Relaxed crystal structures

TiVC (I-42d), relaxed in r2SCAN:
{"group": "I-42d", "cell": {"a": 6.899, "c": 6.049}, "sites": [["Ti", "8d", 0.0417, 0.25, 0.125], ["V", "8d", 0.4463, 0.25, 0.125], ["C", "8d", 0.7381, 0.25, 0.125]]}
